Relaxed structures: I4/mmm Ba2PbO4(001) on F-43m InP(110)

4 cells of Ba2PbO4(001) on 3 of InP(110), with [1-10] along [001]; the film is strained by +2.4% and −3.4% in the plane and +0.7% along its normal. The learned potential PET-MAD placed the film on the substrate, for up to three pairs of terminations. DFT then relaxed up to 6 Å on each side of the interface, with the rest of the substrate held and the rest of the film rigid, and the same atoms of each slab alone.

The interface (24 Ba, 33 In, 48 O, 33 P and 12 Pb atoms), relaxed in r2SCAN+rVV10:
150
Lattice="0 5.886 0 -12.4861 0 0 0 0 56" pbc="T T F"
P -10.407 4.235 7.301
P -6.245 4.235 7.301
P -2.083 4.235 7.301
In -8.327 5.468 7.962
In -4.165 5.468 7.962
In -0.003 5.468 7.962
In -10.403 2.93 9.521
In -6.24 2.93 9.521
In -2.079 2.93 9.521
P -12.484 1.466 9.621
P -8.322 1.466 9.621
P -4.16 1.466 9.621
P -10.404 4.383 11.655
P -6.242 4.383 11.655
P -2.08 4.383 11.655
In -12.484 5.865 11.715
In -8.322 5.865 11.715
In -4.16 5.865 11.715
P -8.324 1.472 13.761
P -4.162 1.472 13.761
P 0 1.472 13.761
In -10.405 2.943 13.761
In -6.243 2.943 13.761
In -2.081 2.943 13.761
In -8.324 0 15.842
In -4.162 0 15.842
In 0 0 15.842
P -10.405 4.415 15.842
P -6.243 4.415 15.842
P -2.081 4.415 15.842
P -8.324 1.472 17.923
P -4.162 1.472 17.923
P 0 1.472 17.923
In -10.405 2.943 17.923
In -6.243 2.943 17.923
In -2.081 2.943 17.923
In -8.324 0 20.004
In -4.162 0 20.004
In 0 0 20.004
P -10.405 4.415 20.004
P -6.243 4.415 20.004
P -2.081 4.415 20.004
P -8.324 1.472 22.085
P -4.162 1.472 22.085
P 0 1.472 22.085
In -10.405 2.943 22.085
In -6.243 2.943 22.085
In -2.081 2.943 22.085
P -6.229 4.426 24.148
In -8.351 5.829 24.071
In -4.151 0.03 24.211
In -0.049 0.022 24.202
P -10.461 4.411 24.153
P -2.104 4.387 24.218
P -8.349 1.572 26.04
In -10.527 2.92 26.232
In -6.188 2.942 26.222
P -0.084 1.431 26.347
P -4.169 1.437 26.368
In -2.123 2.981 26.375
In -8.344 5.501 27.512
P -10.327 4.303 28.336
P -6.401 4.232 28.391
In -12.369 5.795 28.427
P -2.184 4.42 28.521
In -4.412 5.805 28.453
O -2.324 3.569 29.871
O -12.143 0.651 30.339
O -4.649 0.46 30.468
Ba -7.961 0.009 31.028
Ba -11.16 2.869 31.039
O -8.446 2.594 31.061
Ba -4.878 2.969 31.07
Ba -1.997 0.1 31.316
O -6.507 4.299 32.775
O -9.472 4.805 32.848
O -0.03 4.271 32.861
O -6.823 1.31 33.124
Pb -8.269 2.97 33.095
O -3.578 4.557 33.071
Pb -1.914 2.959 33.195
Pb -5.163 0.015 33.265
O -3.781 1.587 33.273
O -10.11 1.756 33.34
Pb -11.286 5.879 33.352
O -0.559 1.154 33.531
Ba -8.278 0.023 35.148
Ba -5.239 2.988 35.104
Ba -11.53 2.961 35.2
O -8.1 3.084 35.243
Ba -2.212 5.87 35.194
O -1.898 3.171 35.396
O -5.255 5.774 35.428
O -11.078 5.643 35.471
O -8.293 0.018 37.724
O -2.05 0.018 37.724
O -11.415 2.961 37.724
O -5.172 2.961 37.724
Ba -11.415 0.02 37.959
Ba -5.172 0.02 37.959
Ba -8.294 2.963 37.959
Ba -2.051 2.963 37.959
Pb -8.294 0.019 39.895
Pb -2.051 0.019 39.895
O -9.853 1.493 39.894
O -6.734 1.492 39.896
O -3.61 1.493 39.894
O -0.491 1.492 39.896
Pb -11.415 2.962 39.895
Pb -5.172 2.962 39.895
O -9.855 4.435 39.896
O -6.731 4.436 39.894
O -3.612 4.435 39.896
O -0.488 4.436 39.894
Ba -11.415 0.02 41.83
Ba -5.172 0.02 41.83
Ba -8.293 2.963 41.83
Ba -2.05 2.963 41.83
O -8.295 0.019 42.067
O -2.052 0.019 42.067
O -11.416 2.962 42.067
O -5.173 2.962 42.067
O -11.414 0.023 44.381
O -5.171 0.023 44.381
O -8.293 2.966 44.381
O -2.05 2.966 44.381
Ba -8.301 0.018 44.609
Ba -2.058 0.018 44.609
Ba -11.422 2.961 44.609
Ba -5.179 2.961 44.609
Pb -11.414 0.02 46.546
Pb -5.171 0.02 46.546
Pb -8.293 2.963 46.546
Pb -2.049 2.963 46.546
O -9.857 1.496 46.559
O -6.735 1.488 46.553
O -3.614 1.496 46.559
O -0.492 1.488 46.553
O -9.857 4.431 46.553
O -6.736 4.439 46.559
O -3.614 4.431 46.553
O -0.493 4.439 46.559
Ba -8.289 0.018 48.472
Ba -2.046 0.018 48.472
Ba -11.411 2.961 48.472
Ba -5.168 2.961 48.472
O -11.418 0.019 48.681
O -5.175 0.019 48.681
O -8.296 2.962 48.681
O -2.054 2.962 48.681

The strained slab of I4/mmm Ba2PbO4(001) alone (24 Ba, 48 O and 12 Pb atoms), relaxed in r2SCAN+rVV10:
84
Lattice="0 5.886 0 -12.4861 0 0 0 0 30.72" pbc="T T F"
O -11.185 0.132 6.592
O -4.94 0.133 6.592
O -8.706 3.077 6.592
O -2.461 3.076 6.592
Ba -8.527 0.043 6.771
Ba -2.282 0.044 6.772
Ba -11.365 2.987 6.772
Ba -5.121 2.987 6.772
O -6.959 1.428 8.496
O -0.716 1.429 8.498
O -6.687 4.371 8.497
O -0.445 4.371 8.498
Pb -11.509 0.091 8.704
Pb -5.266 0.091 8.703
Pb -8.381 3.034 8.703
Pb -2.138 3.034 8.704
O -10.072 1.691 8.888
O -3.829 1.691 8.889
O -9.818 4.635 8.889
O -3.575 4.634 8.889
Ba -8.302 0.126 10.656
Ba -2.059 0.126 10.656
Ba -11.588 3.069 10.657
Ba -5.345 3.069 10.656
O -11.739 0.083 10.864
O -5.497 0.082 10.863
O -8.15 3.026 10.863
O -1.907 3.026 10.864
O -8.383 0.113 13.206
O -2.14 0.113 13.206
O -11.505 3.056 13.206
O -5.261 3.056 13.206
Ba -11.505 0.116 13.442
Ba -5.262 0.116 13.442
Ba -8.384 3.059 13.442
Ba -2.14 3.059 13.442
Pb -8.383 0.114 15.378
Pb -2.14 0.114 15.378
O -9.942 1.588 15.377
O -6.823 1.587 15.379
O -3.699 1.588 15.377
O -0.58 1.587 15.379
Pb -11.505 3.057 15.378
Pb -5.262 3.057 15.378
O -9.945 4.53 15.379
O -6.821 4.531 15.377
O -3.702 4.53 15.379
O -0.578 4.531 15.377
Ba -11.504 0.115 17.313
Ba -5.261 0.115 17.313
Ba -8.383 3.058 17.313
Ba -2.14 3.058 17.313
O -8.384 0.114 17.549
O -2.141 0.114 17.549
O -11.506 3.057 17.549
O -5.263 3.057 17.549
O -11.504 0.118 19.864
O -5.261 0.118 19.864
O -8.382 3.061 19.864
O -2.139 3.061 19.864
Ba -8.39 0.113 20.091
Ba -2.147 0.113 20.091
Ba -11.512 3.056 20.091
Ba -5.269 3.056 20.091
Pb -11.504 0.115 22.028
Pb -5.261 0.115 22.028
O -9.947 1.591 22.042
O -6.825 1.583 22.035
O -3.704 1.591 22.042
O -0.582 1.583 22.035
Pb -8.382 3.058 22.028
Pb -2.139 3.058 22.028
O -9.947 4.526 22.035
O -6.825 4.534 22.042
O -3.703 4.526 22.035
O -0.582 4.534 22.042
Ba -8.379 0.113 23.954
Ba -2.136 0.113 23.954
Ba -11.5 3.056 23.954
Ba -5.257 3.056 23.954
O -11.508 0.115 24.163
O -5.265 0.115 24.163
O -8.386 3.058 24.163
O -2.143 3.058 24.163
